Relaxed structures: R-3m KPrS2(10-11) on Fd-3m Si(110)

4 cells of KPrS2(10-11) on 6 of Si(110), with [01-1-1] along [1-10]; the film is strained by +2.6% and −2.1% in the plane and −0.2% along its normal. The learned potential PET-MAD placed the film on the substrate, for up to three pairs of terminations. DFT then relaxed up to 6 Å on each side of the interface, with the rest of the substrate held and the rest of the film rigid, and the same atoms of each slab alone.

The interface (12 H, 24 K, 24 Pr, 48 S and 144 Si atoms), relaxed in r2SCAN+rVV10:
252
Lattice="-7.6806 0 0 -3.8403 -16.293 0 0 0 60.48" pbc="T T F"
H -7.673 -14.07 7.701
H -3.832 -14.07 7.701
H -9.589 -11.713 7.701
H -5.749 -11.713 7.701
H -7.673 -8.639 7.701
H -3.832 -8.639 7.701
H -5.749 -6.282 7.701
H -1.909 -6.282 7.701
H -7.673 -3.208 7.701
H -3.832 -3.208 7.701
H -5.749 -0.851 7.701
H -1.909 -0.851 7.701
Si -9.593 -16.273 8.916
Si -5.753 -16.273 8.916
Si -7.672 -14.938 8.917
Si -3.832 -14.938 8.917
Si -9.593 -10.842 8.916
Si -5.753 -10.842 8.916
Si -7.672 -9.507 8.917
Si -3.832 -9.507 8.917
Si -5.753 -5.411 8.916
Si -1.913 -5.411 8.916
Si -7.672 -4.076 8.917
Si -3.832 -4.076 8.917
Si -7.675 -13.57 10.817
Si -3.834 -13.57 10.817
Si -9.594 -12.216 10.816
Si -5.754 -12.216 10.816
Si -7.675 -8.139 10.817
Si -3.834 -8.139 10.817
Si -5.754 -6.785 10.816
Si -1.913 -6.785 10.816
Si -7.675 -2.708 10.817
Si -3.834 -2.708 10.817
Si -5.754 -1.354 10.816
Si -1.914 -1.354 10.816
Si -9.598 -16.289 12.731
Si -5.758 -16.289 12.731
Si -7.677 -14.934 12.729
Si -3.836 -14.934 12.729
Si -9.598 -10.858 12.731
Si -5.758 -10.858 12.731
Si -7.677 -9.503 12.729
Si -3.836 -9.503 12.729
Si -5.758 -5.427 12.731
Si -1.918 -5.427 12.731
Si -7.677 -4.072 12.729
Si -3.836 -4.072 12.729
Si -7.681 -13.578 14.644
Si -3.84 -13.578 14.644
Si -9.601 -12.22 14.644
Si -5.76 -12.22 14.644
Si -7.681 -8.146 14.644
Si -3.84 -8.146 14.644
Si -5.76 -6.789 14.644
Si -1.92 -6.789 14.644
Si -7.681 -2.716 14.644
Si -3.84 -2.716 14.644
Si -5.76 -1.358 14.644
Si -1.92 -1.358 14.644
Si -7.681 -14.935 16.564
Si -3.84 -14.935 16.564
Si -9.601 -10.862 16.564
Si -5.76 -10.862 16.564
Si -7.681 -9.504 16.564
Si -3.84 -9.504 16.564
Si -5.76 -5.431 16.564
Si -1.92 -5.431 16.564
Si -7.681 -4.073 16.564
Si -3.84 -4.073 16.564
Si -5.76 0 16.564
Si -1.92 0 16.564
Si -7.681 -13.578 18.484
Si -3.84 -13.578 18.484
Si -9.601 -12.22 18.484
Si -5.76 -12.22 18.484
Si -7.681 -8.146 18.484
Si -3.84 -8.146 18.484
Si -5.76 -6.789 18.484
Si -1.92 -6.789 18.484
Si -7.681 -2.716 18.484
Si -3.84 -2.716 18.484
Si -5.76 -1.358 18.484
Si -1.92 -1.358 18.484
Si -7.681 -14.935 20.404
Si -3.84 -14.935 20.404
Si -9.601 -10.862 20.404
Si -5.76 -10.862 20.404
Si -7.681 -9.504 20.404
Si -3.84 -9.504 20.404
Si -5.76 -5.431 20.404
Si -1.92 -5.431 20.404
Si -7.681 -4.073 20.404
Si -3.84 -4.073 20.404
Si -5.76 0 20.404
Si -1.92 0 20.404
Si -7.681 -13.578 22.325
Si -3.84 -13.578 22.325
Si -9.601 -12.22 22.325
Si -5.76 -12.22 22.325
Si -7.681 -8.146 22.325
Si -3.84 -8.146 22.325
Si -5.76 -6.789 22.325
Si -1.92 -6.789 22.325
Si -7.681 -2.716 22.325
Si -3.84 -2.716 22.325
Si -5.76 -1.358 22.325
Si -1.92 -1.358 22.325
Si -7.681 -14.935 24.245
Si -3.84 -14.935 24.245
Si -9.601 -10.862 24.245
Si -5.76 -10.862 24.245
Si -7.681 -9.504 24.245
Si -3.84 -9.504 24.245
Si -5.76 -5.431 24.245
Si -1.92 -5.431 24.245
Si -7.681 -4.073 24.245
Si -3.84 -4.073 24.245
Si -5.76 0 24.245
Si -1.92 0 24.245
Si -3.843 -8.136 26.137
Si -5.743 -1.379 26.136
Si -7.721 -13.581 26.172
Si -3.842 -13.576 26.157
Si -9.634 -12.187 26.211
Si -5.785 -12.247 26.161
Si -7.681 -8.135 26.159
Si -5.753 -6.771 26.167
Si -1.91 -6.753 26.229
Si -7.651 -2.741 26.185
Si -3.803 -2.714 26.207
Si -1.882 -1.349 26.174
Si -7.668 -15.013 28.049
Si -3.991 -9.542 28.032
Si -5.678 -16.263 28.071
Si -3.819 -14.832 28.128
Si -5.883 -10.95 28.109
Si -7.719 -9.504 28.05
Si -5.621 -5.494 28.149
Si -5.802 -0.009 28.06
Si -9.656 -10.813 28.171
Si -1.827 -5.368 28.204
Si -7.539 -4.04 28.159
Si -3.767 -4.04 28.186
Si -4.231 -7.591 29.302
Si -5.795 -1.782 29.579
Si -7.73 -13.606 29.91
Si -2.032 -6.999 29.934
Si -7.678 -8.21 29.959
Si -1.747 -1.216 30.025
Si -3.939 -13.603 30.144
Si -9.671 -12.256 30.068
Si -5.815 -12.198 30.113
Si -3.662 -2.549 30.092
Si -7.732 -2.87 30.249
Si -6.025 -6.56 30.311
K -4.235 -9.691 31.497
S -7.978 -14.92 31.702
K -10.725 -16.116 31.803
S -9.309 -11.198 32.018
S -2.453 -6.746 32.092
S -3.618 -3.167 32.176
Pr -8.712 -4.419 32.834
Pr -6.899 -12.617 32.964
Pr -8.043 -8.579 32.975
Pr -2.463 -0.519 33.002
S -4.98 -14.427 34.004
S -5.896 -10.139 34.012
S -6.88 -6.202 34.009
S -7.859 -1.92 33.983
K -3.234 -11.687 34.745
K -4.186 -7.407 34.747
K -5.204 -3.512 34.763
K -9.978 -15.577 34.994
S -2.411 -4.779 35.496
S -8.204 -12.954 35.57
S -9.254 -8.931 35.568
S -3.533 -0.786 35.626
Pr -6.114 -14.604 36.597
Pr -7.072 -10.513 36.599
Pr -8.05 -6.45 36.573
Pr -1.316 -2.396 36.573
S -3.936 -16.209 37.527
S -4.896 -12.136 37.527
S -5.856 -8.063 37.527
S -6.816 -3.99 37.527
K -9.91 -13.541 38.378
K -3.189 -9.468 38.378
K -4.149 -5.394 38.378
K -5.109 -1.321 38.378
S -7.239 -14.944 39.227
S -8.199 -10.871 39.227
S -9.159 -6.798 39.227
S -2.439 -2.724 39.227
Pr -6.018 -12.44 40.172
Pr -6.978 -8.367 40.172
Pr -7.938 -4.293 40.172
Pr -1.218 -0.22 40.172
S -3.834 -14.008 41.114
S -4.794 -9.935 41.114
S -5.754 -5.862 41.114
S -6.714 -1.788 41.114
K -8.848 -15.413 41.964
K -9.808 -11.34 41.964
K -3.087 -7.266 41.964
K -4.047 -3.193 41.964
S -7.137 -12.743 42.814
S -8.097 -8.67 42.814
S -1.377 -4.596 42.814
S -2.337 -0.523 42.814
Pr -4.956 -14.312 43.758
Pr -5.916 -10.239 43.758
Pr -6.876 -6.165 43.758
Pr -7.836 -2.092 43.758
S -10.453 -15.88 44.7
S -3.732 -11.807 44.7
S -4.692 -7.734 44.7
S -5.652 -3.66 44.7
K -8.746 -13.212 45.55
K -9.706 -9.139 45.55
K -2.985 -5.065 45.55
K -3.945 -0.992 45.55
S -6.075 -14.615 46.4
S -7.035 -10.542 46.4
S -7.995 -6.468 46.4
S -1.275 -2.395 46.4
Pr -3.906 -16.226 47.379
Pr -4.848 -12.159 47.368
Pr -5.826 -8.08 47.379
Pr -6.768 -4.013 47.368
S -10.293 -13.767 48.28
S -3.572 -9.671 48.252
S -4.532 -5.621 48.28
S -5.492 -1.525 48.252
K -8.536 -11.089 49.215
K -2.775 -2.942 49.215
K -7.594 -15.073 49.28
K -1.833 -6.927 49.28
S -5.815 -12.432 50.048
S -7.735 -4.286 50.048
S -6.845 -8.338 50.11
S -1.085 -0.191 50.11
Pr -3.512 -13.967 50.937
Pr -4.548 -9.954 50.859
Pr -5.432 -5.821 50.937
Pr -6.468 -1.807 50.859
S -9.33 -15.748 51.934
S -10.222 -11.563 51.873
S -3.57 -7.601 51.934
S -4.462 -3.417 51.873
K -8.686 -9.047 52.696
K -2.926 -0.901 52.696

The strained slab of R-3m KPrS2(10-11) alone (24 K, 24 Pr and 48 S atoms), relaxed in r2SCAN+rVV10:
96
Lattice="-7.6806 0 0 -3.8403 -16.293 0 0 0 34.56" pbc="T T F"
K -4.104 -9.524 6.564
K -6.024 -1.377 6.564
S -8.333 -15.148 7.412
S -9.236 -10.971 7.359
S -2.573 -7.002 7.412
S -3.476 -2.825 7.359
Pr -7.396 -12.753 8.414
Pr -1.635 -4.607 8.414
Pr -8.289 -8.625 8.479
Pr -2.528 -0.478 8.479
S -5.975 -10.232 9.177
S -7.895 -2.085 9.177
S -5.091 -14.286 9.253
S -7.011 -6.14 9.253
K -10.061 -15.645 10.042
K -3.325 -11.671 9.974
K -4.301 -7.499 10.042
K -5.245 -3.524 9.974
S -8.294 -12.953 11.017
S -9.247 -8.902 11.042
S -2.534 -4.806 11.017
S -3.487 -0.756 11.042
Pr -6.064 -14.568 11.909
Pr -7.004 -10.5 11.901
Pr -7.984 -6.421 11.909
Pr -1.244 -2.353 11.901
S -3.892 -16.188 12.846
S -4.852 -12.115 12.846
S -5.812 -8.041 12.846
S -6.772 -3.968 12.846
K -9.866 -13.52 13.697
K -3.146 -9.446 13.697
K -4.106 -5.373 13.697
K -5.066 -1.3 13.697
S -7.195 -14.923 14.546
S -8.155 -10.85 14.546
S -9.115 -6.776 14.546
S -2.395 -2.703 14.546
Pr -5.974 -12.418 15.491
Pr -6.934 -8.345 15.491
Pr -7.894 -4.272 15.491
Pr -1.174 -0.199 15.491
S -3.79 -13.987 16.433
S -4.75 -9.913 16.433
S -5.71 -5.84 16.433
S -6.67 -1.767 16.433
K -8.804 -15.392 17.283
K -9.764 -11.318 17.283
K -3.043 -7.245 17.283
K -4.003 -3.172 17.283
S -7.093 -12.722 18.133
S -8.053 -8.648 18.133
S -1.333 -4.575 18.133
S -2.293 -0.502 18.133
Pr -4.912 -14.29 19.077
Pr -5.872 -10.217 19.077
Pr -6.832 -6.144 19.077
Pr -7.792 -2.071 19.077
S -10.409 -15.859 20.019
S -3.688 -11.785 20.019
S -4.648 -7.712 20.019
S -5.608 -3.639 20.019
K -8.702 -13.19 20.869
K -9.662 -9.117 20.869
K -2.942 -5.044 20.869
K -3.902 -0.97 20.869
S -6.031 -14.594 21.719
S -6.991 -10.52 21.719
S -7.951 -6.447 21.719
S -1.231 -2.374 21.719
Pr -3.862 -16.205 22.698
Pr -4.804 -12.138 22.687
Pr -5.783 -8.058 22.698
Pr -6.724 -3.991 22.687
S -10.249 -13.746 23.599
S -3.528 -9.65 23.572
S -4.489 -5.599 23.599
S -5.448 -1.503 23.572
K -8.492 -11.067 24.534
K -2.731 -2.921 24.534
K -7.55 -15.052 24.599
K -1.789 -6.905 24.599
S -5.771 -12.411 25.367
S -6.801 -8.316 25.429
S -7.691 -4.264 25.367
S -1.041 -0.17 25.429
Pr -4.504 -9.932 26.178
Pr -6.424 -1.786 26.178
Pr -3.468 -13.945 26.256
Pr -5.388 -5.799 26.256
S -10.178 -11.541 27.192
S -4.418 -3.395 27.192
S -9.286 -15.726 27.253
S -3.526 -7.58 27.253
K -8.643 -9.026 28.015
K -2.882 -0.879 28.015
